Relaxed structures from a DFT study of Al substituting for Ti at the coincidence interface of C54 TiSi2(001) with Ta-terminated WC-type TaN(0001)

They can include metastable forms and reference structures, such as a clean host or a free molecule. Learned potentials proposed many of the starting structures, and made any amorphous part.

A slab (AlN57Si84Ta76Ti41), relaxed in r2SCAN with the first 59 atoms held:
259
Lattice="11.873 4.1324 0 2.3153 12.3972 0 0 0 34.83" pbc="T T F"
N 11.844 4.145 13.745
N 8.96 4.377 13.738
N 6.085 4.59 13.733
N 10.556 6.762 13.746
N 7.686 6.989 13.722
N 4.837 7.207 13.717
N 1.982 7.398 13.747
N 12.201 9.172 13.735
N 6.466 9.595 13.705
N 3.54 9.807 13.711
N 9.671 14.342 13.713
N 4.454 2.196 13.775
N 1.575 2.393 13.783
N 3.201 4.788 13.755
N 9.325 9.377 13.777
N 10.945 11.767 13.788
N 8.063 11.978 13.762
N 5.159 12.203 13.761
N 12.563 14.166 13.763
Ta 7.452 3.585 15.12
Ta 4.952 8.907 15.101
Ta 4.6 3.892 15.247
Ta 1.677 4.059 15.21
Ta 11.893 5.793 15.221
Ta 8.993 6.063 15.205
Ta 6.201 6.26 15.228
Ta 3.402 6.442 15.21
Ta 10.73 8.451 15.205
Ta 7.803 8.623 15.22
Ta 2.095 9.028 15.248
Ta 12.369 10.837 15.216
Ta 6.556 11.261 15.179
Ta 3.634 11.432 15.209
Ta 11.091 13.462 15.218
Ta 8.157 13.649 15.183
Ta 2.965 1.464 15.34
Ta 9.436 11.041 15.331
Ta 12.641 15.888 15.252
Si 10.111 5.504 17.448
Si 2.297 7.098 17.423
Si 11.968 9.564 17.449
Si 7.32 9.838 17.435
Si 5.025 10.939 17.399
Si 9.688 13.972 17.405
Si 5.088 2.686 17.46
Si 5.08 5.472 17.479
Si 7.348 7.04 17.46
Si 12.4 7.008 17.458
Ti 7.539 4.386 17.619
Ti 4.884 8.118 17.614
Si 2.646 9.87 17.597
Si 12.076 15.005 17.581
Ti 2.792 4.176 17.679
Ti 9.619 8.371 17.657
Ti 11.904 12.332 17.666
Ti 2.766 12.532 17.655
Ti 7.364 12.45 17.655
Si 2.771 1.491 17.88
Si 9.625 11.016 17.877
Ta 2.973 1.469 6.51
Ta 7.47 3.642 6.503
Ta 4.588 3.86 6.507
Ta 1.707 4.078 6.51
Ta 11.966 5.819 6.509
Ta 9.086 6.036 6.504
Ta 6.204 6.253 6.501
Ta 3.323 6.47 6.504
Ta 10.701 8.429 6.508
Ta 7.821 8.647 6.503
Ta 4.939 8.864 6.5
Ta 2.058 9.081 6.504
Ta 12.316 10.82 6.508
Ta 9.436 11.039 6.509
Ta 6.555 11.258 6.506
Ta 3.674 11.475 6.506
Ta 11.05 13.43 6.507
Ta 8.169 13.648 6.508
Ta 12.666 15.823 6.506
N 4.471 2.192 7.983
N 1.591 2.411 7.985
N 11.849 4.152 7.981
N 8.969 4.368 7.977
N 6.086 4.585 7.976
N 3.206 4.802 7.981
N 10.585 6.762 7.981
N 7.704 6.979 7.975
N 4.822 7.195 7.974
N 1.941 7.413 7.979
N 12.2 9.153 7.983
N 9.32 9.373 7.981
N 6.439 9.59 7.975
N 3.556 9.807 7.976
N 10.934 11.763 7.983
N 8.055 11.981 7.982
N 5.172 12.2 7.981
N 12.549 14.155 7.98
N 9.668 14.371 7.98
Ta 2.971 1.469 9.411
Ta 7.468 3.642 9.397
Ta 4.586 3.858 9.404
Ta 1.706 4.077 9.408
Ta 11.964 5.819 9.407
Ta 9.084 6.036 9.399
Ta 6.204 6.253 9.395
Ta 3.322 6.469 9.399
Ta 10.7 8.429 9.405
Ta 7.821 8.647 9.398
Ta 4.939 8.864 9.392
Ta 2.058 9.08 9.4
Ta 12.316 10.82 9.406
Ta 9.436 11.039 9.409
Ta 6.554 11.258 9.401
Ta 3.672 11.475 9.402
Ta 11.05 13.429 9.404
Ta 8.168 13.647 9.404
Ta 12.665 15.823 9.402
N 4.823 7.195 10.845
N 6.442 9.592 10.847
N 3.555 9.808 10.849
N 4.466 2.191 10.867
N 1.59 2.409 10.869
N 11.846 4.152 10.86
N 8.968 4.368 10.852
N 6.084 4.584 10.852
N 3.205 4.799 10.859
N 10.582 6.762 10.859
N 7.703 6.98 10.851
N 1.944 7.412 10.858
N 12.2 9.154 10.862
N 9.322 9.376 10.861
N 10.935 11.761 10.865
N 8.057 11.98 10.861
N 5.171 12.204 10.863
N 12.551 14.155 10.859
N 9.668 14.368 10.854
Ta 2.965 1.468 12.334
Ta 7.467 3.639 12.291
Ta 4.583 3.855 12.313
Ta 1.704 4.075 12.317
Ta 11.957 5.819 12.316
Ta 9.082 6.037 12.303
Ta 6.2 6.252 12.294
Ta 3.327 6.464 12.304
Ta 10.699 8.433 12.312
Ta 7.825 8.654 12.299
Ta 4.942 8.866 12.281
Ta 2.059 9.081 12.308
Ta 12.321 10.821 12.314
Ta 9.443 11.039 12.332
Ta 6.557 11.261 12.303
Ta 3.67 11.477 12.304
Ta 11.054 13.424 12.311
Ta 8.168 13.643 12.307
Ta 12.662 15.821 12.311
Ti 3.793 6.25 19.619
Ti 8.614 6.256 19.616
Si 8.687 3.513 19.708
Si 6.185 4.848 19.687
Si 10.973 4.838 19.718
Si 1.405 4.878 19.694
Si 10.999 7.625 19.676
Si 6.229 7.657 19.692
Si 3.725 8.989 19.702
Ti 6.155 10.379 19.697
Si 13.292 11.801 19.724
Ti 8.565 14.522 19.715
Ti 1.46 2.146 19.802
Si 3.917 3.478 19.782
Si 8.485 9.025 19.776
Ti 10.941 10.354 19.8
Si 3.855 11.779 19.788
Si 8.531 11.791 19.832
Si 6.193 13.107 19.834
Si 10.865 13.122 19.805
Ti 13.298 14.518 19.774
Si 3.787 4.879 21.845
Si 8.547 4.877 21.829
Ti 6.201 6.246 21.835
Si 3.847 7.627 21.827
Si 8.612 7.627 21.838
Si 6.126 8.969 21.849
Si 1.453 0.72 21.893
Ti 3.848 2.13 21.92
Si 1.501 3.547 21.9
Si 6.27 3.534 21.867
Ti 1.436 6.249 21.865
Ti 10.965 6.254 21.854
Si 10.898 8.952 21.898
Ti 3.792 10.362 21.872
Ti 8.546 10.371 21.921
Si 6.194 11.744 21.902
Si 10.942 11.774 21.895
Si 13.271 13.12 21.877
Si 8.515 13.154 21.908
Ti 10.916 14.544 21.887
Si 13.319 15.912 21.881
Si 0.305 1.449 23.983
Si 2.602 2.813 24.031
Si 7.37 2.81 24.027
Ti 5.021 4.194 23.996
Ti 9.775 4.193 23.991
Si 2.669 5.567 24.013
Si 7.443 5.581 23.999
Si 4.971 6.922 23.957
Si 9.705 6.917 24.006
Ti 2.627 8.305 23.991
Ti 7.376 8.313 23.982
Ti 12.128 8.309 24.025
Si 5.028 9.711 23.987
Si 9.788 9.681 24.033
Si 2.575 11.058 23.989
Si 7.328 11.07 24.019
Si 12.091 11.051 23.981
Ti 4.976 12.456 24.016
Ti 9.737 12.45 24.016
Si 7.386 13.842 24.014
Si 12.14 13.83 23.98
Si 5.038 2.795 26.119
Si 5.035 5.597 26.128
Si 9.885 5.561 26.118
Si 2.576 6.944 26.149
Si 7.257 6.937 26.105
Si 12.111 6.907 26.149
Ti 4.992 8.309 26.116
Si 2.667 9.703 26.137
Si 7.348 9.714 26.132
Si 12.11 9.721 26.118
Si 9.672 11.047 26.142
Ti 12.117 12.432 26.102
Ti 2.596 12.458 26.124
Si 12.13 15.173 26.119
Si 2.692 1.444 26.161
Ti 2.64 4.191 26.213
Ti 7.407 4.192 26.221
Ti 9.739 8.305 26.222
Si 4.926 11.062 26.154
Ti 7.356 12.467 26.155
Si 9.807 13.839 26.15
Al 8.563 6.244 28.146
Si 1.303 5.056 28.25
Ti 8.604 14.515 28.249
Ti 1.494 2.17 28.28
Si 3.974 3.3 28.265
Si 8.765 3.279 28.268
Si 5.946 4.862 28.281
Ti 3.762 6.208 28.261
Si 11.18 7.646 28.291
Si 3.791 8.934 28.296
Si 8.383 9.186 28.274
Ti 6.126 10.406 28.295
Ti 10.871 10.368 28.265
Si 3.785 11.832 28.309
Si 8.614 11.813 28.28
Si 13.298 11.814 28.295
Si 6.069 13.106 28.299
Si 10.978 13.051 28.303
Ti 13.353 14.496 28.295
Si 11.157 4.749 28.432
Si 5.952 7.758 28.442

A slab (AlN57Si84Ta76Ti41), relaxed in r2SCAN with the first 59 atoms held:
259
Lattice="11.873 4.1324 0 2.3153 12.3972 0 0 0 34.83" pbc="T T F"
N 11.844 4.145 13.745
N 8.96 4.377 13.738
N 6.085 4.59 13.733
N 10.556 6.762 13.746
N 7.686 6.989 13.722
N 4.837 7.207 13.717
N 1.982 7.398 13.747
N 12.201 9.172 13.735
N 6.466 9.595 13.705
N 3.54 9.807 13.711
N 9.671 14.342 13.713
N 4.454 2.196 13.775
N 1.575 2.393 13.783
N 3.201 4.788 13.755
N 9.325 9.377 13.777
N 10.945 11.767 13.788
N 8.063 11.978 13.762
N 5.159 12.203 13.761
N 12.563 14.166 13.763
Ta 7.452 3.585 15.12
Ta 4.952 8.907 15.101
Ta 4.6 3.892 15.247
Ta 1.677 4.059 15.21
Ta 11.893 5.793 15.221
Ta 8.993 6.063 15.205
Ta 6.201 6.26 15.228
Ta 3.402 6.442 15.21
Ta 10.73 8.451 15.205
Ta 7.803 8.623 15.22
Ta 2.095 9.028 15.248
Ta 12.369 10.837 15.216
Ta 6.556 11.261 15.179
Ta 3.634 11.432 15.209
Ta 11.091 13.462 15.218
Ta 8.157 13.649 15.183
Ta 2.965 1.464 15.34
Ta 9.436 11.041 15.331
Ta 12.641 15.888 15.252
Si 10.111 5.504 17.448
Si 2.297 7.098 17.423
Si 11.968 9.564 17.449
Si 7.32 9.838 17.435
Si 5.025 10.939 17.399
Si 9.688 13.972 17.405
Si 5.088 2.686 17.46
Si 5.08 5.472 17.479
Si 7.348 7.04 17.46
Si 12.4 7.008 17.458
Ti 7.539 4.386 17.619
Ti 4.884 8.118 17.614
Si 2.646 9.87 17.597
Si 12.076 15.005 17.581
Ti 2.792 4.176 17.679
Ti 9.619 8.371 17.657
Ti 11.904 12.332 17.666
Ti 2.766 12.532 17.655
Ti 7.364 12.45 17.655
Si 2.771 1.491 17.88
Si 9.625 11.016 17.877
Ta 2.973 1.469 6.51
Ta 7.47 3.642 6.503
Ta 4.588 3.86 6.507
Ta 1.707 4.078 6.51
Ta 11.966 5.819 6.509
Ta 9.086 6.036 6.504
Ta 6.204 6.253 6.501
Ta 3.323 6.47 6.504
Ta 10.701 8.429 6.508
Ta 7.821 8.647 6.503
Ta 4.939 8.864 6.5
Ta 2.058 9.081 6.504
Ta 12.316 10.82 6.508
Ta 9.436 11.039 6.509
Ta 6.555 11.258 6.506
Ta 3.674 11.475 6.505
Ta 11.05 13.43 6.507
Ta 8.169 13.648 6.508
Ta 12.666 15.823 6.506
N 4.471 2.192 7.983
N 1.591 2.411 7.985
N 11.849 4.152 7.981
N 8.969 4.368 7.977
N 6.086 4.585 7.976
N 3.206 4.802 7.981
N 10.585 6.762 7.981
N 7.704 6.979 7.975
N 4.822 7.195 7.973
N 1.941 7.413 7.979
N 12.2 9.153 7.983
N 9.32 9.373 7.981
N 6.439 9.59 7.975
N 3.556 9.807 7.976
N 10.934 11.763 7.983
N 8.055 11.981 7.982
N 5.172 12.2 7.981
N 12.549 14.155 7.979
N 9.668 14.371 7.98
Ta 2.971 1.469 9.411
Ta 7.468 3.642 9.397
Ta 4.586 3.859 9.404
Ta 1.707 4.077 9.408
Ta 11.964 5.819 9.407
Ta 9.084 6.036 9.399
Ta 6.204 6.253 9.395
Ta 3.322 6.469 9.399
Ta 10.7 8.429 9.405
Ta 7.821 8.647 9.398
Ta 4.939 8.864 9.392
Ta 2.058 9.08 9.4
Ta 12.316 10.82 9.406
Ta 9.436 11.039 9.409
Ta 6.554 11.258 9.401
Ta 3.672 11.475 9.401
Ta 11.05 13.429 9.404
Ta 8.168 13.647 9.404
Ta 12.665 15.823 9.402
N 4.823 7.195 10.845
N 6.442 9.592 10.847
N 3.555 9.808 10.849
N 4.466 2.191 10.867
N 1.59 2.409 10.869
N 11.846 4.152 10.86
N 8.968 4.368 10.852
N 6.084 4.584 10.852
N 3.205 4.799 10.859
N 10.582 6.762 10.859
N 7.703 6.98 10.851
N 1.944 7.412 10.858
N 12.2 9.154 10.862
N 9.322 9.376 10.861
N 10.935 11.761 10.864
N 8.057 11.98 10.861
N 5.171 12.204 10.863
N 12.551 14.155 10.859
N 9.668 14.368 10.854
Ta 2.965 1.468 12.335
Ta 7.467 3.639 12.291
Ta 4.583 3.855 12.313
Ta 1.704 4.075 12.317
Ta 11.957 5.819 12.316
Ta 9.082 6.037 12.303
Ta 6.2 6.252 12.294
Ta 3.327 6.464 12.304
Ta 10.699 8.433 12.312
Ta 7.825 8.654 12.299
Ta 4.942 8.866 12.281
Ta 2.059 9.081 12.308
Ta 12.321 10.821 12.314
Ta 9.443 11.039 12.332
Ta 6.557 11.261 12.303
Ta 3.67 11.477 12.304
Ta 11.054 13.424 12.311
Ta 8.168 13.643 12.307
Ta 12.662 15.821 12.311
Ti 3.792 6.25 19.616
Ti 8.614 6.254 19.614
Si 8.685 3.509 19.704
Si 6.183 4.846 19.685
Si 10.971 4.837 19.719
Si 1.405 4.874 19.697
Si 10.999 7.624 19.678
Si 6.228 7.657 19.692
Si 3.725 8.992 19.709
Ti 6.154 10.38 19.702
Si 13.293 11.803 19.723
Ti 8.563 14.521 19.708
Ti 1.461 2.145 19.81
Si 3.919 3.477 19.781
Si 8.492 9.029 19.766
Ti 10.945 10.356 19.798
Si 3.853 11.781 19.801
Si 8.53 11.797 19.826
Si 6.192 13.108 19.834
Si 10.862 13.125 19.802
Ti 13.3 14.519 19.775
Si 3.781 4.876 21.837
Si 8.552 4.876 21.821
Ti 6.197 6.247 21.833
Si 3.845 7.623 21.825
Si 8.606 7.629 21.827
Si 1.449 0.724 21.911
Ti 3.845 2.131 21.922
Si 1.505 3.548 21.915
Si 6.269 3.53 21.858
Ti 10.973 6.248 21.858
Ti 1.434 6.252 21.863
Si 6.13 8.97 21.853
Si 10.903 8.951 21.892
Ti 3.792 10.361 21.892
Ti 8.548 10.374 21.902
Si 6.195 11.746 21.905
Si 10.948 11.78 21.893
Si 13.269 13.124 21.879
Si 8.516 13.154 21.901
Ti 10.919 14.544 21.887
Si 13.322 15.908 21.886
Si 0.313 1.453 24.027
Si 7.366 2.808 24.01
Ti 5.011 4.194 23.981
Ti 9.765 4.189 23.985
Si 2.68 5.562 24.015
Si 7.417 5.558 23.974
Si 4.95 6.931 23.965
Si 9.727 6.927 23.956
Ti 2.626 8.311 23.986
Ti 7.384 8.306 23.984
Ti 12.128 8.321 24.041
Si 5.032 9.686 24.005
Si 9.796 9.722 23.998
Si 7.337 11.042 24.01
Si 2.576 11.088 24.017
Si 12.093 11.059 23.995
Ti 4.989 12.45 24.027
Ti 9.737 12.455 24.015
Si 7.379 13.834 24.006
Si 12.147 13.835 23.986
Si 2.598 2.795 24.059
Si 5.053 2.795 26.1
Si 5.059 5.594 26.086
Si 9.766 5.592 26.101
Si 2.487 6.915 26.087
Si 7.323 6.912 26.111
Ti 9.754 8.312 26.09
Si 2.645 9.699 26.135
Si 7.431 9.69 26.138
Si 4.984 11.018 26.137
Ti 7.372 12.433 26.12
Ti 12.123 12.458 26.14
Si 12.096 15.194 26.115
Si 2.717 1.418 26.184
Ti 2.588 4.174 26.242
Ti 7.361 4.2 26.189
Si 12.079 6.944 26.176
Ti 5.005 8.311 26.173
Si 12.135 9.751 26.175
Si 9.694 11.06 26.162
Ti 2.623 12.466 26.21
Si 9.79 13.833 26.152
Ti 1.446 2.091 28.247
Si 3.931 3.116 28.235
Si 8.72 3.437 28.232
Si 10.764 4.95 28.236
Ti 8.519 6.211 28.247
Al 3.729 6.31 28.153
Si 1.091 4.784 28.338
Si 5.95 4.922 28.321
Si 10.825 7.613 28.338
Si 6.439 7.69 28.278
Si 8.627 8.93 28.285
Si 3.697 9.122 28.28
Ti 6.224 10.338 28.278
Ti 10.863 10.402 28.332
Si 4.019 11.74 28.276
Si 8.548 11.879 28.303
Si 10.907 13.14 28.315
Ti 8.601 14.565 28.259
Ti 13.32 14.556 28.258
Si 6.28 13.002 28.387
Si 13.044 11.939 28.491

A slab (AlN57Si84Ta76Ti41), relaxed in r2SCAN with the first 59 atoms held:
259
Lattice="11.873 4.1324 0 2.3153 12.3972 0 0 0 34.83" pbc="T T F"
N 11.844 4.145 13.745
N 8.96 4.377 13.738
N 6.085 4.59 13.733
N 10.556 6.762 13.746
N 7.686 6.989 13.722
N 4.837 7.207 13.717
N 1.982 7.398 13.747
N 12.201 9.172 13.735
N 6.466 9.595 13.705
N 3.54 9.807 13.711
N 9.671 14.342 13.713
N 4.454 2.196 13.775
N 1.575 2.393 13.783
N 3.201 4.788 13.755
N 9.325 9.377 13.777
N 10.945 11.767 13.788
N 8.063 11.978 13.762
N 5.159 12.203 13.761
N 12.563 14.166 13.763
Ta 7.452 3.585 15.12
Ta 4.952 8.907 15.101
Ta 4.6 3.892 15.247
Ta 1.677 4.059 15.21
Ta 11.893 5.793 15.221
Ta 8.993 6.063 15.205
Ta 6.201 6.26 15.228
Ta 3.402 6.442 15.21
Ta 10.73 8.451 15.205
Ta 7.803 8.623 15.22
Ta 2.095 9.028 15.248
Ta 12.369 10.837 15.216
Ta 6.556 11.261 15.179
Ta 3.634 11.432 15.209
Ta 11.091 13.462 15.218
Ta 8.157 13.649 15.183
Ta 2.965 1.464 15.34
Ta 9.436 11.041 15.331
Ta 12.641 15.888 15.252
Si 10.111 5.504 17.448
Si 2.297 7.098 17.423
Si 11.968 9.564 17.449
Si 7.32 9.838 17.435
Si 5.025 10.939 17.399
Si 9.688 13.972 17.405
Si 5.088 2.686 17.46
Si 5.08 5.472 17.479
Si 7.348 7.04 17.46
Si 12.4 7.008 17.458
Ti 7.539 4.386 17.619
Ti 4.884 8.118 17.614
Si 2.646 9.87 17.597
Si 12.076 15.005 17.581
Ti 2.792 4.176 17.679
Ti 9.619 8.371 17.657
Ti 11.904 12.332 17.666
Ti 2.766 12.532 17.655
Ti 7.364 12.45 17.655
Si 2.771 1.491 17.88
Si 9.625 11.016 17.877
Ta 2.973 1.469 6.51
Ta 7.47 3.642 6.503
Ta 4.588 3.86 6.507
Ta 1.707 4.078 6.51
Ta 11.966 5.819 6.509
Ta 9.086 6.036 6.504
Ta 6.204 6.253 6.501
Ta 3.323 6.47 6.504
Ta 10.701 8.429 6.508
Ta 7.821 8.647 6.503
Ta 4.939 8.864 6.5
Ta 2.058 9.081 6.504
Ta 12.316 10.82 6.508
Ta 9.436 11.039 6.509
Ta 6.555 11.258 6.506
Ta 3.674 11.475 6.506
Ta 11.05 13.43 6.507
Ta 8.169 13.648 6.508
Ta 12.666 15.823 6.506
N 4.471 2.192 7.983
N 1.591 2.411 7.985
N 11.849 4.152 7.981
N 8.969 4.368 7.977
N 6.086 4.585 7.977
N 3.206 4.802 7.981
N 10.585 6.762 7.981
N 7.704 6.979 7.975
N 4.822 7.195 7.974
N 1.941 7.413 7.979
N 12.2 9.153 7.983
N 9.32 9.373 7.981
N 6.439 9.59 7.975
N 3.556 9.807 7.976
N 10.934 11.763 7.983
N 8.055 11.981 7.982
N 5.172 12.2 7.981
N 12.549 14.155 7.98
N 9.668 14.371 7.98
Ta 2.971 1.469 9.411
Ta 7.468 3.642 9.397
Ta 4.586 3.859 9.404
Ta 1.707 4.077 9.408
Ta 11.964 5.819 9.407
Ta 9.084 6.036 9.399
Ta 6.204 6.253 9.395
Ta 3.322 6.469 9.399
Ta 10.7 8.429 9.405
Ta 7.821 8.647 9.398
Ta 4.939 8.864 9.392
Ta 2.058 9.08 9.4
Ta 12.316 10.82 9.406
Ta 9.436 11.039 9.409
Ta 6.554 11.258 9.401
Ta 3.672 11.475 9.402
Ta 11.05 13.429 9.404
Ta 8.168 13.647 9.405
Ta 12.665 15.823 9.402
N 4.823 7.195 10.845
N 6.442 9.592 10.847
N 3.555 9.808 10.849
N 4.466 2.191 10.867
N 1.59 2.409 10.869
N 11.846 4.152 10.86
N 8.968 4.368 10.852
N 6.084 4.584 10.852
N 3.205 4.799 10.859
N 10.582 6.762 10.859
N 7.703 6.98 10.851
N 1.944 7.412 10.858
N 12.2 9.154 10.862
N 9.322 9.376 10.861
N 10.935 11.761 10.865
N 8.057 11.98 10.861
N 5.171 12.204 10.863
N 12.551 14.155 10.86
N 9.668 14.368 10.855
Ta 2.965 1.468 12.335
Ta 7.467 3.639 12.291
Ta 4.583 3.855 12.313
Ta 1.704 4.075 12.317
Ta 11.957 5.819 12.316
Ta 9.082 6.037 12.303
Ta 6.2 6.252 12.294
Ta 3.327 6.464 12.304
Ta 10.699 8.433 12.312
Ta 7.825 8.654 12.299
Ta 4.942 8.866 12.281
Ta 2.059 9.081 12.308
Ta 12.321 10.821 12.314
Ta 9.443 11.039 12.332
Ta 6.557 11.261 12.303
Ta 3.67 11.477 12.304
Ta 11.054 13.424 12.311
Ta 8.168 13.643 12.307
Ta 12.662 15.821 12.311
Ti 3.791 6.25 19.615
Ti 8.614 6.255 19.612
Si 8.685 3.512 19.705
Si 6.182 4.85 19.684
Si 10.969 4.838 19.72
Si 1.405 4.876 19.7
Si 10.998 7.623 19.68
Si 6.23 7.654 19.691
Si 3.726 8.991 19.703
Ti 6.154 10.379 19.698
Si 13.295 11.801 19.726
Ti 8.563 14.521 19.71
Ti 1.46 2.143 19.809
Si 3.914 3.477 19.779
Si 8.49 9.028 19.766
Ti 10.944 10.355 19.801
Si 3.853 11.782 19.797
Si 8.529 11.794 19.826
Si 6.192 13.106 19.833
Si 10.864 13.121 19.805
Ti 13.298 14.519 19.776
Si 3.786 4.882 21.838
Si 8.551 4.878 21.825
Ti 6.199 6.245 21.838
Si 3.845 7.623 21.825
Si 8.607 7.625 21.826
Si 6.125 8.968 21.845
Si 1.448 0.72 21.915
Ti 3.849 2.13 21.915
Si 1.503 3.544 21.91
Si 6.267 3.532 21.853
Ti 10.977 6.246 21.864
Ti 1.429 6.255 21.875
Si 10.9 8.953 21.894
Ti 3.787 10.362 21.879
Ti 8.541 10.373 21.902
Si 6.193 11.747 21.904
Si 10.942 11.776 21.901
Si 13.268 13.123 21.88
Si 8.518 13.152 21.9
Ti 10.922 14.543 21.883
Si 13.326 15.914 21.884
Si 0.31 1.445 24.046
Si 2.596 2.788 24.035
Si 7.37 2.816 23.996
Ti 5.019 4.188 23.978
Ti 9.772 4.184 23.987
Si 2.663 5.548 24.002
Si 7.423 5.568 23.985
Si 4.964 6.925 23.958
Si 9.73 6.932 23.962
Ti 2.627 8.308 23.984
Ti 7.378 8.31 23.978
Ti 12.123 8.314 24.029
Si 5.029 9.702 23.982
Si 9.789 9.72 23.997
Si 7.33 11.042 24.012
Si 2.559 11.075 24.023
Si 12.089 11.074 24.018
Ti 4.983 12.445 24.037
Ti 9.729 12.458 24.019
Si 7.383 13.838 23.999
Si 12.159 13.826 23.994
Si 5.028 2.787 26.113
Si 5.027 5.576 26.105
Si 9.744 5.587 26.087
Si 2.598 6.931 26.128
Si 7.319 6.937 26.126
Ti 4.99 8.307 26.124
Ti 9.742 8.328 26.1
Si 2.747 9.712 26.087
Si 7.416 9.693 26.149
Si 12.127 9.743 26.143
Ti 7.359 12.449 26.113
Si 9.784 13.86 26.133
Si 12.057 15.181 26.099
Si 2.716 1.423 26.179
Ti 2.618 4.169 26.206
Ti 7.438 4.18 26.185
Si 12.087 6.945 26.179
Si 4.975 11.014 26.168
Si 9.681 11.063 26.152
Ti 2.647 12.46 26.236
Ti 12.106 12.452 26.189
Si 4.018 3.427 28.243
Si 6.078 4.929 28.224
Si 10.855 5.248 28.224
Ti 8.508 6.21 28.246
Al 13.387 14.47 28.156
Ti 1.467 2.141 28.251
Si 8.836 3.457 28.328
Si 1.233 4.88 28.278
Ti 3.802 6.213 28.253
Si 1.555 7.494 28.271
Si 6.206 7.631 28.297
Si 8.569 8.893 28.286
Ti 6.25 10.365 28.319
Ti 10.9 10.425 28.287
Si 4.136 11.835 28.331
Si 8.495 11.815 28.296
Si 10.664 13.077 28.291
Si 6.265 13.162 28.342
Ti 8.579 14.55 28.262
Si 10.827 7.764 28.373
Si 4.064 8.836 28.471
